Relaxed surfaces of Mg2HgSe3 (Cc)

Miller indices refer to the conventional cell with roughly a = 7.4 Å, b = 12.9 Å, c = 7.5 Å, beta = 109.7°. A slab's termination, or an adsorbate's site, needn't be the most stable one. Unless it was free, the lattice is the bulk crystal's, which may come from another functional.

A (010) slab (4 Hg, 8 Mg and 12 Se atoms), relaxed in r2SCAN+rVV10:
24
Lattice="7.3371 0 0 2.4698 6.9341 0 0 0 24.9416" pbc="T T F"
Se 7.452 2.562 7.024
Se 4.935 6.161 7.04
Mg 0.229 0.15 7.674
Hg 5.254 3.702 7.74
Mg 8.543 3.408 9.161
Mg 6.081 6.896 9.189
Se 8.471 5.966 9.282
Se 3.59 2.518 9.431
Se 7.256 2.6 11.274
Se 4.939 5.984 11.34
Mg 4.82 3.42 11.491
Hg 9.76 6.865 11.507
Hg 8.525 3.398 13.435
Mg 6.055 6.887 13.45
Se 3.704 2.517 13.602
Se 8.491 6.067 13.668
Se 4.825 5.985 15.511
Se 7.237 2.499 15.66
Mg 4.846 3.429 15.753
Mg 9.778 6.875 15.781
Hg 4.019 0.235 17.202
Mg 1.464 3.617 17.268
Se 3.7 2.694 17.901
Se 8.687 6.029 17.918

A (33-1) slab (10 Hg, 20 Mg and 30 Se atoms), relaxed in r2SCAN+rVV10 with the first 12 atoms held:
60
Lattice="7.3374 0 0 0.0361 20.8023 0 0 0 22.9369" pbc="T T F"
Mg 2.14 6.901 11.449
Se 4.532 7.809 11.396
Se 7.01 11.172 11.421
Se 6.982 0.874 11.533
Mg 7.052 3.434 11.464
Se 2.109 4.341 11.541
Mg 4.58 10.37 11.477
Hg 7.011 13.834 11.461
Se 2.219 14.639 11.475
Hg 2.191 17.301 11.499
Se 4.706 18.21 11.486
Mg 4.618 20.771 11.489
Se 7.05 0.841 6.952
Se 2.213 4.199 6.968
Se 4.756 7.653 7.082
Se 7.237 11.249 7.119
Se 2.205 14.693 7.157
Se 4.683 18.137 7.154
Mg 7.33 3.229 7.649
Mg 4.928 20.562 7.643
Mg 7.342 13.677 7.714
Mg 2.479 17.11 7.695
Hg 2.477 6.661 7.758
Hg 5.022 10.12 7.788
Hg 0.794 0.065 9.217
Hg 3.278 3.484 9.269
Mg 5.792 6.895 9.31
Mg 0.947 10.394 9.276
Mg 3.341 13.854 9.259
Se 5.732 14.778 9.305
Mg 5.798 17.345 9.295
Se 0.883 18.177 9.334
Se 3.387 0.802 9.376
Se 5.867 4.329 9.368
Se 0.849 7.824 9.438
Se 3.336 11.294 9.444
Se 3.28 0.879 13.497
Se 5.759 4.31 13.491
Se 0.945 7.734 13.573
Se 3.433 11.247 13.594
Se 5.759 14.734 13.64
Se 0.868 18.22 13.643
Mg 0.919 20.788 13.643
Mg 3.357 3.443 13.663
Hg 5.684 6.987 13.721
Hg 0.851 10.412 13.737
Mg 3.359 13.813 13.662
Mg 5.805 17.303 13.651
Hg 0.105 3.202 15.168
Mg 7.35 13.603 15.238
Mg 2.431 17.051 15.229
Hg 4.962 20.477 15.163
Mg 2.466 6.699 15.29
Mg 4.924 10.159 15.305
Se 2.21 14.629 15.769
Se 4.666 17.999 15.824
Se 7.168 0.728 15.867
Se 2.348 4.268 15.856
Se 4.628 7.771 15.986
Se 7.09 11.222 15.976

A (101) slab (10 Hg, 20 Mg and 30 Se atoms), relaxed in r2SCAN+rVV10 with the first 12 atoms held:
60
Lattice="12.0106 0 0 0 12.7091 0 0 0 22.9352" pbc="T T F"
Se 7.508 1.114 11.396
Se 1.503 5.241 11.396
Se 1.479 1.067 11.539
Mg 0.006 3.166 11.472
Mg 6.012 3.189 11.472
Se 7.485 5.288 11.539
Mg 6.036 7.398 11.452
Hg 0.008 7.452 11.467
Se 7.575 9.442 11.475
Se 1.57 9.622 11.475
Hg 6.013 11.612 11.467
Mg 0.03 11.665 11.452
Se 1.586 1.104 6.936
Se 7.592 5.25 6.936
Se 1.682 9.415 7.117
Se 7.687 9.649 7.117
Se 7.607 1.074 7.152
Se 1.602 5.281 7.152
Mg 0.371 3.185 7.67
Mg 6.376 3.169 7.67
Mg 0.364 7.368 7.708
Hg 6.478 7.464 7.708
Hg 0.472 11.599 7.708
Mg 6.369 11.695 7.708
Hg 2.852 1.123 9.236
Hg 8.858 5.232 9.236
Mg 9.016 1.051 9.267
Mg 3.011 5.303 9.267
Se 10.437 7.436 9.307
Mg 2.999 9.503 9.3
Mg 9.005 9.561 9.3
Se 4.432 11.627 9.307
Se 10.539 3.109 9.379
Se 4.534 3.245 9.379
Se 4.476 7.406 9.427
Se 10.482 11.658 9.427
Se 4.5 7.43 13.505
Se 10.505 11.634 13.505
Mg 3.019 1.08 13.636
Se 4.533 3.144 13.559
Se 10.538 3.211 13.559
Mg 9.025 5.275 13.636
Se 10.452 7.416 13.64
Mg 3.014 9.509 13.644
Mg 9.02 9.555 13.644
Se 4.447 11.648 13.64
Hg 8.878 1.055 13.724
Hg 2.873 5.299 13.724
Mg 0.378 7.388 15.246
Hg 6.543 7.426 15.172
Hg 0.538 11.638 15.172
Mg 6.384 11.675 15.246
Mg 0.372 3.177 15.264
Mg 6.378 3.177 15.264
Se 1.7 1.135 15.823
Se 7.705 5.219 15.823
Se 1.696 9.43 15.822
Se 7.702 9.633 15.822
Se 7.537 1.07 15.97
Se 1.531 5.284 15.97

A (13-3) slab (10 Hg, 20 Mg and 30 Se atoms), relaxed in r2SCAN+rVV10 with the first 12 atoms held:
60
Lattice="12.7012 0 0 4.217 11.9883 0 0 0 22.9721" pbc="T T F"
Se 4.009 4.813 11.406
Se 2.718 0.835 11.48
Hg 7.613 1.265 11.518
Se 9.779 2.822 11.487
Mg 1.956 3.284 11.503
Mg 8.99 5.258 11.498
Se 11.029 6.812 11.511
Mg 3.326 7.278 11.482
Mg 10.404 9.294 11.491
Se 12.558 10.681 11.496
Hg 4.738 11.309 11.479
Se 5.436 8.733 11.566
Se 11.126 6.781 6.961
Se 5.487 8.761 6.992
Se 2.788 0.621 7.137
Se 9.895 2.8 7.116
Se 4.263 4.796 7.123
Se 12.642 10.644 7.131
Mg 9.343 5.171 7.677
Mg 3.685 7.159 7.69
Mg 10.719 9.145 7.679
Mg 5.076 11.13 7.707
Hg 8.056 1.124 7.773
Hg 2.448 3.093 7.78
Hg 12.385 6.304 9.213
Hg 6.735 8.303 9.248
Mg 4.05 0.25 9.319
Mg 11.104 2.305 9.305
Mg 5.481 4.3 9.315
Mg 13.9 10.253 9.313
Se 15.953 11.8 9.299
Se 6.086 1.809 9.391
Se 13.207 3.76 9.447
Se 7.601 5.736 9.399
Se 14.65 7.801 9.389
Se 9.005 9.785 9.4
Se 8.917 9.818 13.51
Se 13.262 3.742 13.603
Se 7.594 5.807 13.577
Se 14.651 7.796 13.59
Se 15.939 11.83 13.615
Mg 4.039 0.306 13.663
Se 6.126 1.793 13.676
Mg 11.115 2.334 13.674
Hg 5.292 4.368 13.734
Mg 6.882 8.266 13.681
Mg 13.917 10.255 13.673
Hg 12.394 6.301 13.773
Hg 10.801 9.193 15.231
Hg 5.215 11.111 15.207
Mg 7.983 1.198 15.265
Mg 2.295 3.171 15.329
Mg 9.317 5.173 15.297
Mg 3.681 7.163 15.298
Se 9.816 2.794 15.808
Se 2.846 0.793 15.862
Se 5.611 8.65 15.857
Se 12.708 10.8 15.852
Se 4.075 4.796 16.021
Se 11.146 6.745 16.038
